Relaxed surfaces of PrH3 (Pnnm)

Miller indices refer to the conventional cell with roughly a = 19.6 Å, b = 4.0 Å, c = 5.1 Å. A slab's termination, or an adsorbate's site, needn't be the most stable one. Unless it was free, the lattice is the bulk crystal's, which may come from another functional.

A (011) slab (120 H and 40 Pr atoms), relaxed in PBEsol with the first 54 atoms held:
160
Lattice="6.4959 0 0 0 19.6412 0 0 0 28.2202" pbc="T T F"
H 0.264 1.976 12.002
H 3.512 7.844 12.002
Pr 1.612 11.782 12.334
Pr 4.86 17.679 12.334
Pr 1.458 0 12.528
Pr 1.473 3.929 12.509
Pr 4.721 5.892 12.509
Pr 4.706 9.821 12.528
Pr 4.691 13.749 12.546
Pr 1.444 15.712 12.546
Pr 4.552 1.962 12.721
Pr 1.304 7.859 12.721
H 5.9 11.797 13.053
H 2.652 17.665 13.053
H 5.777 3.904 13.246
H 2.529 5.916 13.246
H 5.732 0 13.344
H 2.484 9.821 13.344
H 2.399 13.725 13.41
H 5.647 15.737 13.41
H 2.239 1.976 13.573
H 5.487 7.844 13.573
H 3.801 11.801 13.665
H 0.553 17.661 13.665
H 3.637 3.92 13.871
H 0.389 5.901 13.871
H 3.447 0 14.11
H 0.199 9.821 14.11
H 0.008 13.741 14.35
H 3.256 15.721 14.35
H 6.34 1.98 14.555
H 3.092 7.84 14.555
H 1.407 11.797 14.647
H 4.655 17.665 14.647
H 1.247 3.904 14.81
H 4.495 5.916 14.81
H 1.161 0 14.876
H 4.409 9.821 14.876
H 4.364 13.725 14.974
H 1.116 15.737 14.974
H 4.241 1.976 15.167
H 0.993 7.844 15.167
Pr 5.589 11.782 15.5
Pr 2.341 17.679 15.5
Pr 5.435 0 15.693
Pr 5.45 3.929 15.674
Pr 2.202 5.892 15.674
Pr 2.187 9.821 15.693
Pr 2.173 13.749 15.711
Pr 5.421 15.712 15.711
Pr 2.034 1.962 15.886
Pr 5.281 7.859 15.886
H 3.381 11.797 16.219
H 0.133 17.665 16.219
H 5.051 9.793 8.248
H 5.057 13.754 8.232
H 1.837 15.754 8.245
H 3.01 17.911 8.249
H 6.489 11.792 8.277
H 5.02 1.998 8.401
H 2.999 5.767 8.425
H 1.754 7.838 8.371
H 6.254 4.056 8.467
H 6.274 19.576 8.509
H 2.817 9.936 8.623
H 2.699 1.964 8.742
H 2.83 13.643 8.673
H 6.086 15.79 8.66
H 5.997 7.781 8.837
Pr 4.131 11.774 9.196
Pr 0.632 9.806 9.34
Pr 0.639 13.755 9.348
Pr 3.902 15.645 9.33
Pr 0.883 17.58 9.286
Pr 4.039 0.041 9.399
Pr 4.04 3.891 9.409
Pr 0.818 5.979 9.416
Pr 3.814 7.961 9.501
Pr 0.528 1.984 9.585
H 5.103 17.662 9.764
H 1.86 11.791 9.874
H 1.777 3.906 9.995
H 5.027 5.923 10.006
H 1.76 0.023 10.079
H 4.933 9.823 10.308
H 4.86 13.775 10.31
H 1.661 15.687 10.326
H 4.737 1.966 10.489
H 1.513 7.888 10.476
H 6.275 11.817 10.502
H 3.038 17.69 10.483
H 6.102 3.917 10.734
H 2.866 5.871 10.709
H 5.971 19.599 10.879
H 2.686 9.859 11.084
H 2.553 13.73 11.246
H 5.835 15.844 11.165
H 2.371 1.995 11.354
H 5.635 7.804 11.395
H 3.953 11.802 11.465
H 0.707 17.677 11.51
H 3.78 3.897 11.638
H 0.539 5.913 11.646
H 3.707 0.012 11.664
H 0.417 9.826 11.667
H 0.386 13.74 11.721
H 3.656 15.736 11.714
H 3.259 3.919 16.499
H 6.485 5.916 16.506
H 3.228 0.006 16.553
H 6.434 9.832 16.556
H 6.361 13.718 16.582
H 3.107 15.734 16.575
H 2.938 7.856 16.711
H 6.188 1.981 16.755
H 4.506 17.625 16.825
H 1.274 11.816 16.866
H 1.093 3.909 16.974
H 0.959 0.039 17.136
H 4.306 6.023 17.055
H 4.17 9.778 17.342
H 4.039 13.738 17.486
H 0.78 15.691 17.511
H 3.866 1.997 17.719
H 0.607 7.87 17.737
H 5.404 11.786 17.732
H 2.133 17.709 17.744
H 5.208 0.003 17.912
H 5.281 3.954 17.911
H 1.985 5.867 17.895
H 1.886 9.844 18.141
H 1.869 13.727 18.225
H 5.114 15.743 18.214
H 1.786 1.971 18.346
H 5.038 7.841 18.457
Pr 3.117 11.805 18.635
Pr 6.327 17.782 18.719
Pr 6.102 9.862 18.821
Pr 6.101 13.711 18.811
Pr 2.827 15.799 18.804
Pr 3.006 3.935 18.872
Pr 6.239 5.824 18.89
Pr 2.763 7.759 18.934
Pr 3.013 19.626 18.88
Pr 6.01 1.954 19.024
H 4.144 17.602 19.383
H 0.816 3.823 19.547
H 0.947 11.784 19.478
H 0.829 0.115 19.597
H 4.055 5.97 19.561
H 3.868 9.755 19.711
H 5.121 11.818 19.819
H 3.888 13.876 19.753
H 0.646 15.588 19.796
H 1.891 17.659 19.849
H 3.653 1.972 19.944
H 5.084 3.934 19.988
H 1.808 5.933 19.975
H 0.636 8.091 19.971
H 5.09 19.614 19.973

A (011) slab (120 H and 40 Pr atoms), relaxed in PBEsol with the first 58 atoms held:
160
Lattice="6.4959 0 0 0 19.6412 0 0 0 27.9806" pbc="T T F"
H 3.68 0 11.711
H 0.432 9.821 11.711
H 0.387 13.725 11.809
H 3.635 15.737 11.809
H 0.264 1.976 12.002
H 3.512 7.844 12.002
Pr 1.612 11.782 12.334
Pr 4.86 17.679 12.334
Pr 1.458 0 12.528
Pr 1.473 3.929 12.509
Pr 4.721 5.892 12.509
Pr 4.706 9.821 12.528
Pr 4.691 13.749 12.546
Pr 1.444 15.712 12.546
Pr 4.552 1.962 12.721
Pr 1.304 7.859 12.721
H 5.9 11.797 13.053
H 2.652 17.665 13.053
H 5.777 3.904 13.246
H 2.529 5.916 13.246
H 5.732 0 13.344
H 2.484 9.821 13.344
H 2.399 13.725 13.41
H 5.647 15.737 13.41
H 2.239 1.976 13.573
H 5.487 7.844 13.573
H 3.801 11.801 13.665
H 0.553 17.661 13.665
H 3.637 3.92 13.871
H 0.389 5.901 13.871
H 3.447 0 14.11
H 0.199 9.821 14.11
H 0.008 13.741 14.35
H 3.256 15.721 14.35
H 6.34 1.98 14.555
H 3.092 7.84 14.555
H 1.407 11.797 14.647
H 4.655 17.665 14.647
H 1.247 3.904 14.81
H 4.495 5.916 14.81
H 1.161 0 14.876
H 4.409 9.821 14.876
H 4.364 13.725 14.974
H 1.116 15.737 14.974
H 4.241 1.976 15.167
H 0.993 7.844 15.167
Pr 5.589 11.782 15.5
Pr 2.341 17.679 15.5
Pr 5.435 0 15.693
Pr 5.45 3.929 15.674
Pr 2.202 5.892 15.674
Pr 2.187 9.821 15.693
Pr 2.173 13.749 15.711
Pr 5.421 15.712 15.711
Pr 2.034 1.962 15.886
Pr 5.281 7.859 15.886
H 3.381 11.797 16.219
H 0.133 17.665 16.219
H 1.814 0.039 8.268
H 5.062 9.782 8.268
H 6.494 11.799 8.314
H 5.072 13.764 8.255
H 1.824 15.698 8.255
H 3.246 17.662 8.314
H 5.007 1.996 8.394
H 1.759 7.825 8.394
H 6.267 4.056 8.467
H 3.019 5.765 8.467
H 2.825 9.934 8.648
H 6.073 19.528 8.648
H 2.841 13.639 8.712
H 6.089 15.823 8.712
H 2.766 2.049 8.872
H 6.013 7.771 8.872
Pr 4.15 11.785 9.204
Pr 0.902 17.677 9.204
Pr 3.887 0.014 9.362
Pr 4.079 3.869 9.438
Pr 0.831 5.951 9.438
Pr 0.639 9.806 9.362
Pr 0.649 13.795 9.366
Pr 3.896 15.666 9.366
Pr 0.575 1.871 9.508
Pr 3.823 7.95 9.508
H 1.87 11.798 9.908
H 5.118 17.664 9.908
H 1.792 3.88 10.06
H 5.04 5.941 10.06
H 1.685 0.009 10.32
H 4.933 9.812 10.32
H 4.88 13.725 10.329
H 1.632 15.737 10.329
H 4.747 1.939 10.489
H 1.499 7.881 10.489
H 6.278 11.784 10.553
H 3.03 17.678 10.553
H 6.106 3.919 10.765
H 2.858 5.902 10.765
H 2.674 9.833 11.121
H 5.922 19.628 11.121
H 2.539 13.748 11.274
H 5.787 15.713 11.274
H 2.39 2.01 11.429
H 5.638 7.811 11.429
H 3.934 11.796 11.478
H 0.686 17.666 11.478
H 3.776 3.904 11.674
H 0.529 5.916 11.674
H 3.247 3.961 16.591
H 6.495 5.859 16.591
H 6.427 9.829 16.596
H 6.354 13.727 16.606
H 3.106 15.735 16.606
H 3.179 19.633 16.596
H 6.048 1.98 16.729
H 2.8 7.841 16.729
H 1.256 11.843 16.926
H 4.504 17.619 16.926
H 1.065 3.487 17.349
H 4.313 6.334 17.349
H 1.028 0.469 17.475
H 4.276 9.351 17.475
H 4.028 13.72 17.522
H 0.78 15.741 17.522
H 5.334 11.713 17.75
H 2.086 17.749 17.75
H 3.427 1.961 17.754
H 0.179 7.86 17.754
H 5.237 4.019 17.942
H 1.989 5.801 17.942
H 5.182 0.009 18.118
H 1.934 9.812 18.118
H 1.874 13.765 18.28
H 5.121 15.697 18.28
Pr 3.111 11.82 18.664
Pr 6.359 17.642 18.664
Pr 6.103 13.658 18.833
Pr 2.855 15.804 18.833
Pr 2.884 0.002 18.909
Pr 6.132 9.818 18.909
Pr 6.203 2.091 18.951
Pr 3.026 3.918 19.016
Pr 6.274 5.902 19.016
Pr 2.955 7.73 18.951
H 0.956 11.776 19.545
H 4.204 17.686 19.545
H 1.884 1.952 19.565
H 0.84 3.936 19.629
H 4.088 5.884 19.629
H 5.132 7.868 19.565
H 3.844 9.829 19.705
H 0.596 19.633 19.705
H 3.886 13.897 19.785
H 0.638 15.564 19.785
H 4.107 1.704 19.903
H 0.859 8.117 19.903
H 5.106 11.848 19.864
H 1.858 17.613 19.864
H 5.149 3.889 20.054
H 1.901 5.931 20.054

A (501) slab (120 H and 40 Pr atoms), relaxed in PBEsol with the first 50 atoms held:
160
Lattice="4.045 0 0 0 32.119 0 0 0 27.9862" pbc="T T F"
Pr 3.798 0.838 12.434
Pr 2.023 4.049 12.436
Pr 0.247 7.259 12.438
Pr 1.999 10.473 12.435
Pr 4.022 13.684 12.436
Pr 2.269 16.898 12.434
Pr 0 20.108 12.436
Pr 1.776 23.319 12.438
Pr 0.023 26.532 12.435
Pr 2.046 29.744 12.436
H 1.69 1.842 13.228
H 0 5.022 13.188
H 2.355 8.281 13.208
H 3.94 11.452 13.223
H 1.918 14.693 13.185
H 0.332 17.901 13.228
H 2.023 21.081 13.188
H 3.713 24.34 13.208
H 2.127 27.511 13.223
H 0.105 30.752 13.185
H 3.476 2.838 14.003
H 2.023 6.06 13.99
H 0.569 9.281 13.977
H 1.716 12.478 13.996
H 3.739 15.7 13.983
H 2.591 18.897 14.003
H 0 22.119 13.99
H 1.454 25.341 13.977
H 0.306 28.538 13.996
H 2.329 31.76 13.983
H 0.105 0.667 14.757
H 1.69 3.838 14.771
H 0 7.097 14.792
H 2.355 10.277 14.752
H 3.94 13.486 14.795
H 1.918 16.727 14.757
H 0.332 19.898 14.771
H 2.023 23.157 14.792
H 3.713 26.337 14.752
H 2.127 29.545 14.795
Pr 2.046 1.646 15.544
Pr 3.798 4.86 15.542
Pr 2.023 8.07 15.544
Pr 0.247 11.281 15.546
Pr 1.999 14.494 15.543
Pr 4.022 17.706 15.544
Pr 2.269 20.919 15.542
Pr 0 24.13 15.544
Pr 1.776 27.34 15.546
Pr 0.023 30.554 15.543
H 2.023 4.281 8.199
H 4.044 20.341 8.199
H 2.13 10.671 8.294
H 3.938 26.73 8.294
H 2.129 2.035 8.41
H 1.939 8.422 8.386
H 3.939 18.095 8.41
H 0.083 24.481 8.386
H 4.023 5.543 8.539
H 0.147 11.94 8.484
H 2.053 15.035 8.455
H 2.044 21.603 8.539
H 1.875 27.999 8.484
H 4.014 31.094 8.455
Pr 0.038 3.302 9.199
Pr 0.088 9.669 9.245
Pr 1.985 19.362 9.199
Pr 1.935 25.728 9.245
Pr 2.003 6.326 9.393
Pr 2.167 12.719 9.351
Pr 0.019 22.386 9.393
Pr 3.901 28.778 9.351
Pr 4.044 16.039 9.452
Pr 2.023 32.098 9.452
H 0.006 1.037 9.878
H 2.017 17.097 9.878
H 3.999 7.444 9.974
H 0.186 13.797 10.003
H 2.068 23.504 9.974
H 1.836 29.856 10.003
H 2.302 4.192 10.222
H 3.766 20.251 10.222
H 1.64 10.794 10.286
H 0.383 26.853 10.286
H 2.131 1.914 10.808
H 1.797 8.512 10.808
H 2.5 14.979 10.843
H 3.937 17.973 10.808
H 0.225 24.571 10.808
H 3.567 31.039 10.843
H 0.538 5.315 10.869
H 3.538 11.685 10.852
H 1.485 21.374 10.869
H 2.53 27.744 10.852
H 0.014 3.093 11.525
H 2.008 19.152 11.525
H 2.355 6.255 11.626
H 3.98 9.496 11.565
H 1.881 12.721 11.6
H 3.713 22.315 11.626
H 2.088 25.556 11.565
H 0.141 28.781 11.6
H 0.328 15.867 11.654
H 1.694 31.927 11.654
H 0.087 2.667 16.349
H 1.685 5.89 16.315
H 2.372 12.307 16.308
H 1.936 18.727 16.349
H 0.337 21.95 16.315
H 3.695 28.366 16.308
H 4.013 9.024 16.396
H 3.925 15.447 16.383
H 2.055 25.084 16.396
H 2.142 31.506 16.383
H 0.365 0.487 16.914
H 1.658 16.546 16.914
H 2.266 3.727 17.01
H 3.472 6.82 17.048
H 0.552 13.196 17.005
H 3.802 19.787 17.01
H 2.595 22.88 17.048
H 1.471 29.256 17.005
H 1.842 10.058 17.071
H 0.181 26.117 17.071
H 1.68 7.861 17.699
H 0.342 23.92 17.699
H 2.161 1.457 17.788
H 2.282 14.407 17.75
H 3.906 17.517 17.788
H 3.786 30.467 17.75
H 0.065 4.696 17.945
H 1.958 20.756 17.945
H 4.014 11.109 17.987
H 2.053 27.169 17.987
Pr 2.064 5.801 18.555
Pr 2.013 12.266 18.569
Pr 4.003 21.861 18.555
Pr 0.01 28.325 18.569
Pr 4.035 2.401 18.697
Pr 0.019 8.878 18.734
Pr 2.033 18.461 18.697
Pr 2.004 24.938 18.734
Pr 0.143 15.343 18.774
Pr 1.88 31.403 18.774
H 3.898 0.266 19.248
H 2.169 16.326 19.248
H 0.044 6.612 19.389
H 4.044 13.05 19.358
H 1.978 22.671 19.389
H 2.023 29.109 19.358
H 2.079 3.645 19.457
H 1.928 10.119 19.524
H 3.989 19.704 19.457
H 0.095 26.179 19.524
H 2.046 7.871 19.705
H 4.021 23.931 19.705
H 1.902 1.401 19.836
H 2.037 14.213 19.814
H 0.12 17.46 19.836
H 4.031 30.272 19.814

A (100) slab (30 H and 10 Pr atoms), relaxed in PBEsol with the first 16 atoms held:
40
Lattice="4.045 0 0 0 5.0827 0 0 0 33.2382" pbc="T T F"
Pr 3.798 0 13.671
H 1.69 1.28 13.685
H 3.476 2.541 13.689
H 1.69 3.803 13.685
H 2.329 0 15.629
H 0.105 1.285 15.613
Pr 2.046 2.541 15.638
H 0.105 3.797 15.613
Pr 0.023 0 17.601
H 2.127 1.256 17.625
H 0.306 2.541 17.609
H 2.127 3.827 17.625
H 1.454 0 19.549
H 3.713 1.262 19.553
Pr 1.776 2.541 19.568
H 3.713 3.821 19.553
H 3.836 1.374 7.677
H 3.836 3.709 7.677
Pr 1.845 2.541 7.97
H 1.806 0 8.113
Pr 3.778 0 9.622
H 3.379 2.541 9.66
H 1.587 1.355 9.813
H 1.587 3.728 9.813
H 2.25 0 11.7
H 0.042 1.284 11.671
Pr 2.028 2.541 11.743
H 0.042 3.799 11.671
Pr 0.005 0 21.495
H 0.227 2.541 21.538
H 2.064 1.258 21.567
H 2.064 3.825 21.567
H 3.61 1.186 23.425
H 3.61 3.897 23.425
H 1.356 0 23.578
Pr 1.755 2.541 23.617
H 3.829 2.541 25.125
Pr 3.868 0 25.268
H 1.813 1.167 25.561
H 1.813 3.915 25.561

A (111) slab (120 H and 40 Pr atoms), relaxed in PBEsol with the first 62 atoms held:
160
Lattice="6.4959 0 0 2.5189 19.8946 0 0 0 29.1167" pbc="T T F"
Pr 4.552 0.899 12.215
Pr 1.473 2.875 12.32
H 3.512 6.821 12.441
H 6.928 8.818 12.469
H 3.072 16.751 12.52
H 8.251 18.758 12.519
Pr 4.721 4.813 12.632
H 3.926 10.806 12.557
H 2.527 12.772 12.573
H 5.775 14.727 12.888
H 5.777 2.733 13.043
H 2.239 0.778 13.059
Pr 1.304 6.721 13.154
H 6.883 12.657 13.187
Pr 4.706 8.688 13.275
H 5.966 18.636 13.275
H 2.529 4.72 13.363
Pr 1.612 10.656 13.396
H 3.635 14.644 13.507
H 7.174 16.599 13.491
H 3.637 2.649 13.662
Pr 4.691 12.564 13.918
H 6.34 0.625 14.029
H 6.885 4.605 13.977
H 5.487 6.571 13.993
H 3.68 18.514 14.031
H 2.484 8.559 14.081
H 5.9 10.556 14.109
Pr 7.939 14.502 14.23
Pr 4.86 16.478 14.335
H 4.241 0.524 14.633
H 1.247 2.484 14.587
H 3.801 10.463 14.713
H 6.695 8.437 14.837
H 2.399 12.403 14.767
Pr 7.954 18.384 14.837
H 4.495 4.471 14.908
H 3.092 6.411 14.962
H 2.652 16.349 15.042
H 5.647 14.389 15.087
Pr 2.034 0.396 15.34
Pr 5.45 2.371 15.444
H 0.993 6.317 15.566
H 4.409 8.315 15.593
H 7.049 16.248 15.645
H 5.732 18.254 15.644
H 1.407 10.303 15.682
H 6.504 12.269 15.698
Pr 2.202 4.309 15.757
H 3.256 14.224 16.013
H 6.216 0.274 16.184
H 3.258 2.23 16.168
Pr 5.281 6.217 16.278
H 4.364 12.154 16.311
Pr 2.187 8.185 16.4
H 3.447 18.132 16.4
H 6.506 4.216 16.488
Pr 5.589 10.152 16.521
H 7.612 14.14 16.632
H 4.655 16.095 16.615
H 1.118 2.146 16.787
Pr 2.173 12.061 17.043
H 5.398 0.87 7.663
H 2.639 1.694 8.113
H 6.07 3.61 8.361
H 2.93 5.396 8.605
Pr 6.318 19.596 8.803
H 1.703 7.407 8.852
H 5.023 9.323 9.051
H 6.531 17.419 9.107
Pr 0.492 1.498 9.152
H 5.941 7.282 9.285
H 4.126 19.34 9.333
Pr 3.889 3.427 9.352
H 2.783 9.442 9.424
H 6.476 11.289 9.419
Pr 0.733 5.426 9.592
H 5.067 13.222 9.667
H 1.675 3.32 9.752
H 4.811 1.351 9.915
H 8.323 15.096 9.945
Pr 3.77 7.393 9.98
H 8.317 19.191 10.037
Pr 7.108 9.194 10.15
H 2.832 13.03 10.071
H 4.964 5.271 10.194
Pr 4.131 11.154 10.307
H 3.184 17.027 10.357
H 2.619 1.263 10.499
H 6.106 15.119 10.491
H 6.125 3.167 10.587
H 2.825 4.941 10.824
Pr 7.156 13.078 10.782
H 1.527 7.059 10.935
H 6.149 19.01 10.938
H 1.864 11.021 10.987
H 4.929 9.03 11.088
Pr 3.912 14.9 11.06
Pr 7.392 16.861 11.155
H 0.316 1.032 11.4
H 3.777 2.991 11.505
H 6.28 10.919 11.642
H 4.892 12.861 11.716
Pr 3.908 18.738 11.671
H 7.039 4.968 11.779
H 5.668 6.855 11.815
H 2.686 8.888 11.813
H 5.13 16.81 11.833
H 8.15 14.856 12.014
H 3.842 0.143 17.123
H 4.343 4.173 17.11
H 2.966 6.073 17.083
H 7.679 18.036 17.089
H 6.474 8.084 17.252
Pr 5.393 13.991 17.264
H 3.371 9.996 17.406
H 5.287 2.023 17.65
Pr 2.335 16.056 17.585
H 1.777 0.036 17.827
H 2.013 3.933 17.936
H 6.253 11.864 17.91
H 7.16 5.924 18.045
H 4.242 7.83 18.005
Pr 5.46 17.937 18.046
H 7.726 10.186 18.233
H 3.199 13.833 18.167
H 6.625 15.683 18.219
Pr 8.52 19.79 18.436
Pr 3.015 1.887 18.592
H 3.28 17.859 18.736
H 5.075 5.765 18.765
H 1.954 7.832 18.801
H 5.396 9.833 18.759
Pr 6.271 3.725 18.891
H 3.536 11.737 18.872
H 4.523 15.565 18.913
H 7.764 12.993 18.988
H 0.822 1.652 19.227
H 7.484 17.438 19.214
Pr 2.806 5.629 19.263
H 6.265 19.696 19.308
Pr 6.163 7.688 19.486
H 4.091 3.765 19.576
H 5.429 13.507 19.606
H 5.105 1.702 19.694
Pr 3.232 9.635 19.771
H 2.026 15.346 19.804
H 1.846 3.643 19.986
Pr 6.47 11.394 20.112
H 7.144 5.724 20.299
H 5.326 17.463 20.272
H 3.962 7.373 20.383
Pr 3.124 13.376 20.366
Pr 6.338 15.481 20.448
H 7.558 9.298 20.516
H 5.272 9.365 20.843
H 2.132 11.358 20.828
H 4.329 11.464 20.954
H 7.41 13.434 21.263
H 4.62 14.583 21.651
